Relaxed structures from a DFT study of these cases:
- tricarbonyl(trimethylenemethane)ruthenium adsorbed on a full inhibitor layer of (dimethylamino)trimethylsilane (bound by SiMe3(NMe2) → SiC5H14N* + ½ H2; 1.8 per nm²) on bare Pt(111)
- the reaction Ru(tmm)(CO)3 → Ru(tmm)(CO)2* + CO* (Ru(tmm)(CO)3 = tricarbonyl(trimethylenemethane)ruthenium) at a full inhibitor layer of (dimethylamino)trimethylsilane (bound by SiMe3(NMe2) → SiC5H14N* + ½ H2; 1.8 per nm²) on bare Pt(111)
- the reaction Ru(tmm)(CO)3 → C7H5O3Ru* + H* (by C-H scission; Ru(tmm)(CO)3 = tricarbonyl(trimethylenemethane)ruthenium) at a full inhibitor layer of (dimethylamino)trimethylsilane (bound by SiMe3(NMe2) → SiC5H14N* + ½ H2; 1.8 per nm²) on bare Pt(111)
- tricarbonyl(trimethylenemethane)ruthenium adsorbed on a full inhibitor layer of (dimethylamino)trimethylsilane (bound by SiMe3(NMe2) → SiC5H14N* + ½ H2; 1.8 per nm²), less one molecule per cell, on bare Pt(111)
- the reaction Ru(tmm)(CO)3 → Ru(tmm)(CO)2* + CO* (Ru(tmm)(CO)3 = tricarbonyl(trimethylenemethane)ruthenium) at a full inhibitor layer of (dimethylamino)trimethylsilane (bound by SiMe3(NMe2) → SiC5H14N* + ½ H2; 1.8 per nm²), less one molecule per cell, on bare Pt(111)

They can include metastable forms and reference structures, such as a clean host or a free molecule. Learned potentials proposed many of the starting structures, and made any amorphous part.

A slab (C22H48N3O3Pt100RuSi3), relaxed in r2SCAN+rVV10 with the first 50 atoms held:
180
Lattice="13.878 0 0 -6.939 12.0187 0 0 0 30" pbc="T T F"
Pt 0 1.602 6
Pt 2.776 1.602 6
Pt 5.551 1.602 6
Pt 8.327 1.602 6
Pt 11.102 1.602 6
Pt -1.388 4.006 6
Pt 1.388 4.006 6
Pt 4.163 4.006 6
Pt 6.939 4.006 6
Pt 9.715 4.006 6
Pt -2.776 6.41 6
Pt 0 6.41 6
Pt 2.776 6.41 6
Pt 5.551 6.41 6
Pt 8.327 6.41 6
Pt -4.163 8.814 6
Pt -1.388 8.814 6
Pt 1.388 8.814 6
Pt 4.163 8.814 6
Pt 6.939 8.814 6
Pt -5.551 11.217 6
Pt -2.776 11.217 6
Pt 0 11.217 6
Pt 2.776 11.217 6
Pt 5.551 11.217 6
Pt 1.388 0.801 8.266
Pt 4.163 0.801 8.266
Pt 6.939 0.801 8.266
Pt 9.715 0.801 8.266
Pt 12.49 0.801 8.266
Pt 0 3.205 8.266
Pt 2.776 3.205 8.266
Pt 5.551 3.205 8.266
Pt 8.327 3.205 8.266
Pt 11.102 3.205 8.266
Pt -1.388 5.609 8.266
Pt 1.388 5.609 8.266
Pt 4.163 5.609 8.266
Pt 6.939 5.609 8.266
Pt 9.715 5.609 8.266
Pt -2.776 8.012 8.266
Pt 0 8.012 8.266
Pt 2.776 8.012 8.266
Pt 5.551 8.012 8.266
Pt 8.327 8.012 8.266
Pt -4.163 10.416 8.266
Pt -1.388 10.416 8.266
Pt 1.388 10.416 8.266
Pt 4.163 10.416 8.266
Pt 6.939 10.416 8.266
Pt 0.012 0.018 10.513
Pt 2.789 0.005 10.485
Pt 4.164 2.393 10.49
Pt 6.959 2.404 10.481
Pt 9.72 2.398 10.478
Pt 12.499 2.38 10.524
Pt -2.756 4.806 10.481
Pt 0.023 4.79 10.545
Pt 5.54 4.8 10.49
Pt 8.338 4.841 10.538
Pt -1.379 7.206 10.474
Pt 1.402 7.223 10.488
Pt 4.17 7.203 10.485
Pt -5.528 9.608 10.535
Pt -2.79 9.589 10.512
Pt 0.012 9.631 10.544
Pt 2.792 9.63 10.537
Pt 5.573 9.608 10.484
Pt -1.346 11.998 10.536
Pt 4.142 12.001 10.524
Pt 1.364 2.413 10.601
Pt 2.747 4.779 10.552
Pt 6.958 7.193 10.551
Pt 9.692 7.216 10.591
Pt 1.394 11.983 10.601
Pt 9.732 3.991 12.75
Pt 0.018 6.426 12.75
Pt -1.365 8.802 12.742
Pt -2.758 11.213 12.742
Pt 5.575 11.199 12.746
Pt 2.81 1.577 12.771
Pt 5.567 1.622 12.759
Pt 8.343 1.624 12.761
Pt 11.1 1.597 12.762
Pt -1.405 3.999 12.761
Pt 4.19 3.997 12.78
Pt 6.943 4.001 12.758
Pt -2.733 6.397 12.76
Pt 2.795 6.404 12.775
Pt 5.538 6.395 12.778
Pt 1.432 8.782 12.779
Pt 4.187 8.783 12.779
Pt 6.935 8.817 12.76
Pt -5.537 11.212 12.767
Pt -0.015 1.57 12.959
Pt 1.392 3.976 13
Pt 8.342 6.413 12.993
Pt -4.124 8.827 12.964
Pt 0.043 11.229 12.994
Pt 2.829 11.201 12.985
C -0.249 1.49 15.002
C -3.95 8.873 15.016
C 2.969 11.101 15.038
H 3.353 1.675 15.127
H 7.945 2.17 15.082
H -1.041 9.335 15.145
H 12.638 1.896 15.244
N 1.293 4.069 15.199
H 9.469 4.534 15.166
H 0.235 5.905 15.163
N 8.359 6.334 15.192
N -0.027 11.189 15.196
H -0.25 0.437 15.312
H 5.8 0.97 15.344
H -0.792 4.466 15.302
H 7.082 4.657 15.328
H 2.596 5.715 15.341
H -2.991 8.421 15.29
H -3.919 9.923 15.334
H 7.081 9.936 15.347
H 3.083 10.041 15.3
H -2.109 11.513 15.286
H 3.894 11.609 15.344
H 3.403 4.142 15.404
H -3.427 5.994 15.362
H 6.25 6.218 15.354
H 6.089 8.492 15.38
H 0.702 9.205 15.41
C 0.151 4.915 15.628
C 9.511 5.516 15.65
C 2.522 4.695 15.733
C 7.134 5.684 15.706
C -0.188 9.79 15.659
C -1.194 11.956 15.689
Si 1.074 2.391 15.915
Si 8.534 8.032 15.879
C 6.931 8.986 15.87
Si 1.527 11.858 15.908
C 2.729 1.544 16.02
C 8.404 1.702 15.962
H 9.429 2.081 16.02
H 2.559 0.469 16.134
H 3.953 7.178 16.501
H 0.159 5.03 16.717
H 9.469 5.384 16.737
H -0.363 9.769 16.738
H 2.48 4.733 16.83
H 7.154 5.667 16.804
H -1.231 11.925 16.787
H 3.29 1.898 16.89
H 7.861 2.038 16.851
H 6.638 9.206 16.901
H 4.788 5.802 17.388
C 4.388 6.808 17.423
H 3.821 9.397 17.511
C 0.495 2.618 17.689
C 9.005 7.821 17.691
C 1.554 11.33 17.715
H -0.531 2.985 17.756
H -3.879 7.395 17.834
O 0.474 7.53 17.842
H 1.66 10.255 17.86
H -4.869 8.82 18.139
H 0.521 1.634 18.167
H 2.417 11.81 18.187
H 1.138 3.273 18.28
H 8.285 7.224 18.257
C 4.955 7.748 18.337
H 0.668 11.661 18.263
C 1.481 7.428 18.379
C 4.253 8.991 18.417
H 4.549 9.712 19.169
Ru 3.165 7.212 19.253
H 5.817 6.213 19.605
C 5.387 7.207 19.586
C 2.906 5.394 19.776
O 2.809 4.291 20.069
H 5.718 7.884 20.364
C 2.66 8.02 20.915
O 2.386 8.538 21.897

A slab (C22H48N3O3Pt100RuSi3), relaxed in r2SCAN+rVV10 with the first 50 atoms held:
180
Lattice="13.878 0 0 -6.939 12.0187 0 0 0 30" pbc="T T F"
Pt 0 1.602 6
Pt 2.776 1.602 6
Pt 5.551 1.602 6
Pt 8.327 1.602 6
Pt 11.102 1.602 6
Pt -1.388 4.006 6
Pt 1.388 4.006 6
Pt 4.163 4.006 6
Pt 6.939 4.006 6
Pt 9.715 4.006 6
Pt -2.776 6.41 6
Pt 0 6.41 6
Pt 2.776 6.41 6
Pt 5.551 6.41 6
Pt 8.327 6.41 6
Pt -4.163 8.814 6
Pt -1.388 8.814 6
Pt 1.388 8.814 6
Pt 4.163 8.814 6
Pt 6.939 8.814 6
Pt -5.551 11.217 6
Pt -2.776 11.217 6
Pt 0 11.217 6
Pt 2.776 11.217 6
Pt 5.551 11.217 6
Pt 1.388 0.801 8.266
Pt 4.163 0.801 8.266
Pt 6.939 0.801 8.266
Pt 9.715 0.801 8.266
Pt 12.49 0.801 8.266
Pt 0 3.205 8.266
Pt 2.776 3.205 8.266
Pt 5.551 3.205 8.266
Pt 8.327 3.205 8.266
Pt 11.102 3.205 8.266
Pt -1.388 5.609 8.266
Pt 1.388 5.609 8.266
Pt 4.163 5.609 8.266
Pt 6.939 5.609 8.266
Pt 9.715 5.609 8.266
Pt -2.776 8.012 8.266
Pt 0 8.012 8.266
Pt 2.776 8.012 8.266
Pt 5.551 8.012 8.266
Pt 8.327 8.012 8.266
Pt -4.163 10.416 8.266
Pt -1.388 10.416 8.266
Pt 1.388 10.416 8.266
Pt 4.163 10.416 8.266
Pt 6.939 10.416 8.266
Pt 0.01 0.019 10.514
Pt 2.786 0.007 10.485
Pt 4.161 2.394 10.49
Pt 6.956 2.403 10.481
Pt 9.718 2.398 10.478
Pt 12.498 2.381 10.526
Pt -2.758 4.806 10.481
Pt 0.021 4.792 10.546
Pt 5.537 4.8 10.49
Pt 8.335 4.84 10.537
Pt -1.383 7.207 10.474
Pt 1.399 7.224 10.488
Pt 4.168 7.204 10.484
Pt -5.531 9.61 10.535
Pt -2.794 9.591 10.513
Pt 0.008 9.632 10.544
Pt 2.789 9.631 10.536
Pt 5.571 9.609 10.484
Pt -1.348 11.998 10.537
Pt 4.14 12.002 10.524
Pt 1.362 2.415 10.602
Pt 2.745 4.781 10.551
Pt 6.957 7.193 10.553
Pt 9.69 7.217 10.59
Pt 1.392 11.984 10.6
Pt 9.726 3.991 12.749
Pt 0.01 6.43 12.75
Pt -1.374 8.804 12.743
Pt -2.766 11.215 12.744
Pt 5.57 11.202 12.747
Pt 2.804 1.579 12.772
Pt 5.56 1.624 12.759
Pt 8.338 1.624 12.762
Pt 11.097 1.598 12.764
Pt -1.412 4 12.761
Pt 4.183 3.999 12.781
Pt 6.936 4 12.757
Pt -2.742 6.398 12.76
Pt 2.787 6.408 12.773
Pt 5.529 6.397 12.777
Pt 1.425 8.785 12.778
Pt 4.181 8.785 12.778
Pt 6.93 8.819 12.762
Pt -5.542 11.214 12.768
Pt -0.017 1.572 12.963
Pt 1.385 3.982 12.999
Pt 8.33 6.411 12.992
Pt -4.132 8.828 12.965
Pt 0.035 11.231 12.994
Pt 2.824 11.202 12.983
C -0.231 1.49 15.007
C -3.972 8.868 15.018
C 2.965 11.096 15.034
H 3.364 1.694 15.12
H 7.987 2.172 15.081
H -1.07 9.354 15.148
N 1.283 4.083 15.198
H 9.466 4.528 15.168
H 0.193 5.901 15.157
N 8.349 6.325 15.192
N -0.034 11.195 15.197
H -0.22 0.437 15.316
H 5.811 0.987 15.337
H 12.654 1.886 15.256
H -0.809 4.443 15.287
H 7.077 4.642 15.32
H 2.558 5.753 15.339
H -3.015 8.411 15.293
H 6.089 8.491 15.285
H -3.938 9.917 15.34
H 3.074 10.035 15.293
H -2.113 11.538 15.29
H 3.89 11.6 15.342
H 3.391 4.194 15.41
H -3.436 5.992 15.357
H 6.24 6.2 15.363
H 0.671 9.202 15.411
H 7.057 9.945 15.417
C 0.123 4.909 15.62
C 9.505 5.512 15.648
C 2.499 4.733 15.734
C 7.127 5.666 15.706
C -0.21 9.797 15.66
C -1.192 11.974 15.688
Si 1.087 2.406 15.916
Si 8.512 8.023 15.876
C 6.896 8.955 15.86
Si 1.525 11.851 15.909
C 2.752 1.582 16.025
C 8.407 1.695 15.976
H 9.43 2.068 16.082
H 2.598 0.509 16.177
H 4.077 7.007 16.636
H 0.122 5.022 16.709
H 9.465 5.384 16.736
H -0.384 9.78 16.74
H 7.828 2.026 16.844
H 2.455 4.774 16.831
H 7.153 5.64 16.803
H -1.228 11.951 16.786
H 3.32 1.97 16.877
H 6.542 9.095 16.885
H 3.871 9.287 17.495
C 4.452 6.699 17.606
C 0.51 2.628 17.693
H 4.857 5.695 17.661
O 0.516 7.494 17.739
C 8.974 7.822 17.691
C 1.559 11.308 17.712
H -0.524 2.968 17.764
H -3.906 7.407 17.841
H 1.663 10.231 17.843
H -4.914 8.82 18.14
H 0.567 1.649 18.18
H 2.427 11.779 18.184
H 1.137 3.307 18.275
H 8.256 7.217 18.253
C 1.486 7.396 18.34
H 0.677 11.637 18.268
C 4.956 7.699 18.493
C 4.248 8.941 18.45
H 4.494 9.71 19.172
Ru 3.111 7.214 19.324
C 5.306 7.24 19.801
C 2.803 5.428 19.928
H 5.737 6.253 19.91
O 2.672 4.348 20.285
H 5.584 7.968 20.553
C 2.504 8.116 20.901
O 2.172 8.681 21.838

A slab (C22H48N3O3Pt100RuSi3), relaxed in r2SCAN+rVV10 with the first 50 atoms held:
180
Lattice="13.878 0 0 -6.939 12.0187 0 0 0 30" pbc="T T F"
Pt 0 1.602 6
Pt 2.776 1.602 6
Pt 5.551 1.602 6
Pt 8.327 1.602 6
Pt 11.102 1.602 6
Pt -1.388 4.006 6
Pt 1.388 4.006 6
Pt 4.163 4.006 6
Pt 6.939 4.006 6
Pt 9.715 4.006 6
Pt -2.776 6.41 6
Pt 0 6.41 6
Pt 2.776 6.41 6
Pt 5.551 6.41 6
Pt 8.327 6.41 6
Pt -4.163 8.814 6
Pt -1.388 8.814 6
Pt 1.388 8.814 6
Pt 4.163 8.814 6
Pt 6.939 8.814 6
Pt -5.551 11.217 6
Pt -2.776 11.217 6
Pt 0 11.217 6
Pt 2.776 11.217 6
Pt 5.551 11.217 6
Pt 1.388 0.801 8.266
Pt 4.163 0.801 8.266
Pt 6.939 0.801 8.266
Pt 9.715 0.801 8.266
Pt 12.49 0.801 8.266
Pt 0 3.205 8.266
Pt 2.776 3.205 8.266
Pt 5.551 3.205 8.266
Pt 8.327 3.205 8.266
Pt 11.102 3.205 8.266
Pt -1.388 5.609 8.266
Pt 1.388 5.609 8.266
Pt 4.163 5.609 8.266
Pt 6.939 5.609 8.266
Pt 9.715 5.609 8.266
Pt -2.776 8.012 8.266
Pt 0 8.012 8.266
Pt 2.776 8.012 8.266
Pt 5.551 8.012 8.266
Pt 8.327 8.012 8.266
Pt -4.163 10.416 8.266
Pt -1.388 10.416 8.266
Pt 1.388 10.416 8.266
Pt 4.163 10.416 8.266
Pt 6.939 10.416 8.266
Pt 8.321 0.012 10.512
Pt -1.337 2.409 10.547
Pt 4.166 2.396 10.473
Pt 9.712 2.415 10.533
Pt -2.752 4.77 10.522
Pt 2.75 4.803 10.51
Pt 5.567 4.829 10.467
Pt 8.341 4.82 10.513
Pt -1.381 7.215 10.524
Pt 1.377 7.228 10.526
Pt 4.157 7.232 10.486
Pt 9.699 7.209 10.476
Pt 6.915 7.273 10.526
Pt -2.764 9.598 10.524
Pt 2.752 9.604 10.51
Pt 8.282 9.63 10.504
Pt -4.197 12.01 10.477
Pt -1.393 12.015 10.483
Pt 4.167 12.008 10.527
Pt 13.83 0.015 10.58
Pt 1.378 2.414 10.569
Pt 6.978 2.395 10.564
Pt 0.017 4.775 10.611
Pt -0.015 9.588 10.578
Pt 5.558 9.66 10.631
Pt 11.107 1.685 12.697
Pt 4.209 4.014 12.705
Pt -2.816 6.425 12.702
Pt -4.227 8.829 12.716
Pt -2.816 11.241 12.75
Pt 2.685 11.158 12.737
Pt 2.797 1.59 12.757
Pt 5.517 1.608 12.776
Pt 6.901 4.052 12.776
Pt 0.007 6.39 12.769
Pt 2.777 6.426 12.753
Pt 5.522 6.441 12.78
Pt 8.262 6.445 12.764
Pt 4.13 8.81 12.784
Pt -5.584 11.205 12.759
Pt -0.074 11.219 12.759
Pt 9.648 4.071 12.884
Pt 0.062 1.595 12.973
Pt 8.269 1.609 12.97
Pt -1.405 4.007 12.95
Pt 1.476 4.008 13.023
Pt -1.452 8.823 12.961
Pt 1.333 8.801 12.969
Pt 6.898 8.835 13.055
Pt 5.42 11.263 13.141
Ru 10.112 0.585 14.834
C 0.332 1.368 15.002
C 8.313 1.54 14.978
C -1.749 3.921 14.995
C 9.687 4.231 14.971
C 1.381 8.891 15.024
H 4.051 3.585 15.055
H 9.875 5.297 15.113
H -2.599 6.874 15.058
H 8.405 8.462 15.113
C 7.398 8.894 15.057
C 4.934 11.552 15.108
H 0.605 0.32 15.182
H 3.736 1.209 15.198
N 1.959 3.993 15.246
H 3.602 5.309 15.169
N -1.626 8.732 15.17
H -3.715 8.912 15.229
H -1.707 4.978 15.254
H -0.842 6.789 15.313
H 4.36 7.364 15.251
H 2.215 9.549 15.277
H 7.478 9.954 15.316
H -2.86 10.456 15.284
H -0.776 11.781 15.261
H -0.657 1.495 15.44
C 10.816 3.415 15.386
H 8.725 3.958 15.384
H 1.442 6.015 15.36
H 1.668 7.899 15.383
H -0.943 3.369 15.46
C 3.379 4.304 15.531
C -1.75 7.326 15.588
C -2.844 9.426 15.637
H 5.726 5.227 15.679
O 7.568 1.968 15.779
Si 1.597 2.332 15.942
H 0.145 4.918 15.853
C 1.21 5.092 15.893
Si -0.128 9.449 15.95
O 5.524 11.117 16.03
C 3.178 1.357 16.129
C 10.69 2.286 16.231
C 4.645 7.799 16.215
C -0.536 11.242 16.182
H 4.205 8.799 16.262
H 7.01 4.292 16.425
Si 6.491 7.962 16.402
C 2.741 11.659 16.36
H 2.885 0.365 16.49
C 6.397 5.19 16.538
H 3.553 4.282 16.616
N 7.224 6.378 16.563
H 11.606 1.951 16.711
H -1.923 7.256 16.668
H -2.898 9.402 16.734
H 0.276 11.762 16.678
H -1.403 11.317 16.844
H 3.857 1.795 16.865
H 9.83 2.304 16.893
H 1.517 5.195 16.94
H 4.208 7.201 17.02
H 8.911 5.334 17.251
H 9.044 7.094 17.333
O 2.586 11.099 17.359
H 5.796 5.055 17.456
C 8.355 6.254 17.462
C 0.94 2.611 17.677
H 0.005 3.174 17.702
H 0.251 7.655 17.674
C 0.005 8.719 17.675
C 6.844 8.914 17.987
H 6.273 9.842 17.999
H 0.741 1.629 18.118
H 7.901 9.172 18.092
H 0.82 9.243 18.182
H 1.66 3.118 18.326
H -0.897 8.865 18.275
H 8.065 6.223 18.525
H 6.56 8.323 18.863

A slab (C22H48N3O3Pt100RuSi3), relaxed in r2SCAN+rVV10 with the first 50 atoms held:
180
Lattice="13.878 0 0 -6.939 12.0187 0 0 0 30" pbc="T T F"
Pt 0 1.602 6
Pt 2.776 1.602 6
Pt 5.551 1.602 6
Pt 8.327 1.602 6
Pt 11.102 1.602 6
Pt -1.388 4.006 6
Pt 1.388 4.006 6
Pt 4.163 4.006 6
Pt 6.939 4.006 6
Pt 9.715 4.006 6
Pt -2.776 6.41 6
Pt 0 6.41 6
Pt 2.776 6.41 6
Pt 5.551 6.41 6
Pt 8.327 6.41 6
Pt -4.163 8.814 6
Pt -1.388 8.814 6
Pt 1.388 8.814 6
Pt 4.163 8.814 6
Pt 6.939 8.814 6
Pt -5.551 11.217 6
Pt -2.776 11.217 6
Pt 0 11.217 6
Pt 2.776 11.217 6
Pt 5.551 11.217 6
Pt 1.388 0.801 8.266
Pt 4.163 0.801 8.266
Pt 6.939 0.801 8.266
Pt 9.715 0.801 8.266
Pt 12.49 0.801 8.266
Pt 0 3.205 8.266
Pt 2.776 3.205 8.266
Pt 5.551 3.205 8.266
Pt 8.327 3.205 8.266
Pt 11.102 3.205 8.266
Pt -1.388 5.609 8.266
Pt 1.388 5.609 8.266
Pt 4.163 5.609 8.266
Pt 6.939 5.609 8.266
Pt 9.715 5.609 8.266
Pt -2.776 8.012 8.266
Pt 0 8.012 8.266
Pt 2.776 8.012 8.266
Pt 5.551 8.012 8.266
Pt 8.327 8.012 8.266
Pt -4.163 10.416 8.266
Pt -1.388 10.416 8.266
Pt 1.388 10.416 8.266
Pt 4.163 10.416 8.266
Pt 6.939 10.416 8.266
Pt 8.346 0.014 10.533
Pt 4.153 2.402 10.467
Pt 6.956 2.402 10.517
Pt 9.72 2.408 10.54
Pt -2.742 4.761 10.531
Pt 2.732 4.812 10.511
Pt 5.549 4.831 10.461
Pt 8.344 4.81 10.497
Pt -1.372 7.215 10.522
Pt 1.377 7.242 10.529
Pt 4.145 7.236 10.484
Pt 9.717 7.201 10.472
Pt 6.921 7.252 10.515
Pt -2.746 9.602 10.518
Pt 8.301 9.616 10.507
Pt -4.179 12.011 10.471
Pt -1.374 12.015 10.484
Pt 4.18 11.997 10.543
Pt 13.845 0.008 10.579
Pt -1.337 2.407 10.564
Pt 1.375 2.408 10.569
Pt 0.01 4.765 10.649
Pt -0.004 9.597 10.596
Pt 2.753 9.64 10.555
Pt 5.57 9.626 10.597
Pt 11.132 1.651 12.708
Pt 4.182 4.021 12.703
Pt 6.878 4.06 12.748
Pt -2.79 6.412 12.709
Pt 8.283 6.424 12.739
Pt -4.164 8.816 12.71
Pt 2.789 1.596 12.76
Pt 5.492 1.623 12.757
Pt 0.008 6.408 12.777
Pt 2.768 6.431 12.76
Pt 5.518 6.429 12.774
Pt 4.119 8.79 12.776
Pt -5.502 11.196 12.75
Pt -2.781 11.247 12.751
Pt -0.038 11.252 12.78
Pt 8.205 1.664 12.896
Pt 9.635 4.073 12.88
Pt 5.542 11.197 12.943
Pt 2.724 11.276 12.879
Pt 0.066 1.61 12.991
Pt -1.439 3.997 13.03
Pt 1.444 4.017 13.041
Pt -1.4 8.838 12.971
Pt 6.977 8.752 13.047
Pt 1.372 8.852 12.99
C 5.415 10.964 14.743
Ru 9.96 1.107 14.92
C 8.139 1.676 14.939
C 9.578 4.295 14.943
C 0.282 1.33 15.022
C 1.45 8.925 15.043
H 4 3.563 15.079
C -1.867 3.857 15.054
H 9.811 5.352 15.098
H -2.609 6.902 15.072
H 8.459 8.139 15.086
C 7.51 8.693 15.056
H 0.618 0.295 15.173
H 3.652 1.165 15.202
H 3.555 5.288 15.182
N -1.587 8.738 15.184
H -3.677 8.982 15.235
N 1.908 3.974 15.251
H 8.585 4.087 15.329
H -0.857 6.77 15.315
H 4.41 7.306 15.254
H 2.244 9.631 15.308
H 7.747 9.729 15.328
H -2.771 10.496 15.308
H -0.736 11.752 15.297
H -1.775 4.9 15.369
H 1.373 5.996 15.362
H 1.791 7.944 15.388
H -0.719 1.396 15.458
H -1.102 3.256 15.534
C 10.65 3.443 15.471
C 3.327 4.286 15.548
O 7.251 2.031 15.635
C -1.747 7.333 15.597
C -2.79 9.463 15.65
H 0.081 4.88 15.83
H 5.736 5.079 15.806
C 1.144 5.068 15.889
O 5.417 10.804 15.881
Si 1.537 2.318 15.959
Si -0.077 9.43 15.968
C 3.118 1.34 16.142
C 4.693 7.688 16.241
C -0.45 11.225 16.211
Si 6.542 7.848 16.431
H 4.22 8.664 16.361
C 2.864 12.013 16.377
H 2.831 0.359 16.539
C 10.449 2.541 16.532
H 6.979 4.175 16.65
H 3.491 4.267 16.634
H 0.409 11.737 16.635
C 6.376 5.085 16.69
N 7.225 6.259 16.675
H -1.915 7.265 16.679
H -2.848 9.432 16.747
H 3.817 1.795 16.847
H 1.436 5.171 16.94
H -1.269 11.334 16.927
H 4.283 7.022 17.006
H 11.323 2.204 17.084
H 9.544 2.64 17.124
O 2.808 11.321 17.304
H 8.916 5.213 17.35
H 9.064 6.971 17.401
H 5.739 5.011 17.59
C 8.369 6.14 17.556
C 0.896 2.611 17.699
H -0.047 3.16 17.728
H 0.306 7.615 17.669
C 0.07 8.68 17.683
H 6.384 9.818 17.948
C 6.904 8.86 17.979
H 7.971 9.064 18.098
H 0.72 1.632 18.154
H 0.9 9.192 18.179
H 1.617 3.137 18.33
H -0.819 8.83 18.302
H 8.098 6.13 18.625
H 6.57 8.322 18.871

A slab (C22H48N3O3Pt100RuSi3), relaxed in r2SCAN+rVV10 with the first 50 atoms held:
180
Lattice="13.878 0 0 -6.939 12.0187 0 0 0 30" pbc="T T F"
Pt 0 1.602 6
Pt 2.776 1.602 6
Pt 5.551 1.602 6
Pt 8.327 1.602 6
Pt 11.102 1.602 6
Pt -1.388 4.006 6
Pt 1.388 4.006 6
Pt 4.163 4.006 6
Pt 6.939 4.006 6
Pt 9.715 4.006 6
Pt -2.776 6.41 6
Pt 0 6.41 6
Pt 2.776 6.41 6
Pt 5.551 6.41 6
Pt 8.327 6.41 6
Pt -4.163 8.814 6
Pt -1.388 8.814 6
Pt 1.388 8.814 6
Pt 4.163 8.814 6
Pt 6.939 8.814 6
Pt -5.551 11.217 6
Pt -2.776 11.217 6
Pt 0 11.217 6
Pt 2.776 11.217 6
Pt 5.551 11.217 6
Pt 1.388 0.801 8.266
Pt 4.163 0.801 8.266
Pt 6.939 0.801 8.266
Pt 9.715 0.801 8.266
Pt 12.49 0.801 8.266
Pt 0 3.205 8.266
Pt 2.776 3.205 8.266
Pt 5.551 3.205 8.266
Pt 8.327 3.205 8.266
Pt 11.102 3.205 8.266
Pt -1.388 5.609 8.266
Pt 1.388 5.609 8.266
Pt 4.163 5.609 8.266
Pt 6.939 5.609 8.266
Pt 9.715 5.609 8.266
Pt -2.776 8.012 8.266
Pt 0 8.012 8.266
Pt 2.776 8.012 8.266
Pt 5.551 8.012 8.266
Pt 8.327 8.012 8.266
Pt -4.163 10.416 8.266
Pt -1.388 10.416 8.266
Pt 1.388 10.416 8.266
Pt 4.163 10.416 8.266
Pt 6.939 10.416 8.266
Pt 13.856 0.011 10.522
Pt 4.151 2.398 10.467
Pt 6.958 2.388 10.518
Pt -2.744 4.761 10.53
Pt 2.725 4.816 10.513
Pt 5.54 4.834 10.459
Pt 8.338 4.809 10.502
Pt -1.369 7.21 10.526
Pt 1.376 7.243 10.535
Pt 6.924 7.243 10.529
Pt 9.717 7.194 10.477
Pt 4.136 7.254 10.512
Pt -2.748 9.593 10.521
Pt 5.544 9.611 10.546
Pt 8.296 9.603 10.501
Pt -4.176 12.004 10.466
Pt -1.363 12.002 10.484
Pt 4.159 12.015 10.522
Pt 8.362 0.003 10.57
Pt -1.352 2.407 10.556
Pt 1.363 2.407 10.579
Pt 9.71 2.412 10.551
Pt 0.003 9.592 10.6
Pt 2.753 9.646 10.581
Pt 0.006 4.759 10.651
Pt 11.138 1.65 12.717
Pt 4.161 4.01 12.703
Pt 6.864 4.053 12.738
Pt -2.793 6.405 12.709
Pt -4.18 8.801 12.722
Pt -5.535 11.179 12.736
Pt -2.797 11.234 12.743
Pt 2.773 1.565 12.752
Pt 5.484 1.61 12.752
Pt 0.011 6.378 12.782
Pt 2.753 6.413 12.767
Pt 5.511 6.419 12.771
Pt 8.275 6.423 12.763
Pt -0.023 11.242 12.782
Pt 5.59 11.198 12.821
Pt 8.199 1.665 12.919
Pt 9.634 4.074 12.88
Pt 4.135 8.783 12.874
Pt 0.013 1.545 12.979
Pt -1.436 3.996 13.04
Pt -1.423 8.829 12.969
Pt 1.337 8.825 13.008
Pt 6.972 8.768 13.017
Pt 2.755 11.296 13.019
Pt 1.427 3.943 13.058
C 4.254 10.393 14.158
C 9.588 4.371 14.932
C 0.037 1.205 15.01
Ru 9.967 1.278 14.987
C 8.129 1.801 14.953
H 3.914 3.106 15.101
C -1.86 3.885 15.064
H 9.842 5.427 15.054
H -2.544 6.846 15.077
C 1.363 8.863 15.067
C 7.164 9.007 15.061
H 0.271 0.144 15.174
H 3.368 0.825 15.233
H 3.669 4.869 15.193
H 4.635 6.627 15.19
N -1.617 8.728 15.178
H -3.71 8.861 15.218
H -0.768 11.784 15.175
N 1.878 3.757 15.262
H 8.591 4.2 15.322
H -0.788 6.8 15.327
H 8.241 9.056 15.262
H 6.77 10.007 15.269
H -2.884 10.427 15.28
H 12.895 1.346 15.384
H -1.729 4.922 15.385
H 1.632 5.83 15.437
H 1.572 7.839 15.395
H 2.215 9.466 15.395
O 4.378 10.364 15.352
H -1.113 3.264 15.547
C 10.641 3.51 15.488
O 7.233 2.162 15.637
C 3.329 3.902 15.561
C -1.707 7.32 15.602
C -2.852 9.397 15.634
H 0.168 4.897 15.785
C 1.242 4.927 15.911
Si 1.339 2.127 15.961
H 4.013 8.081 15.962
Si -0.139 9.475 15.957
C 4.698 7.244 16.093
C -0.504 11.281 16.111
C 2.828 1.018 16.166
H 6.066 4.921 16.358
Si 6.426 7.872 16.357
H 2.447 0.055 16.524
C 9.765 0.241 16.501
H 0.352 11.798 16.536
C 10.421 2.695 16.616
H 3.486 3.876 16.649
N 7.452 6.479 16.636
H -1.877 7.252 16.683
H -2.912 9.376 16.732
H -1.337 11.421 16.806
H 3.541 1.396 16.901
H 1.486 4.952 16.979
H 4.366 6.651 16.951
H 9.152 7.654 17.003
H 7.58 4.438 17.104
C 6.833 5.236 17.067
H 11.283 2.367 17.191
H 9.51 2.833 17.19
H 9.403 5.914 17.188
C 8.688 6.73 17.353
O 2.705 11.638 17.466
C 0.702 2.487 17.69
H -0.171 3.142 17.709
C -0.022 8.826 17.716
H 0.24 7.768 17.771
H 5.68 9.759 17.773
C 6.412 8.957 17.898
H 0.407 1.532 18.136
H 6.382 5.298 18.073
H 7.384 9.419 18.092
H 0.779 9.387 18.207
H 1.467 2.925 18.337
H -0.932 8.989 18.299
H 8.542 6.821 18.443
H 6.134 8.38 18.785
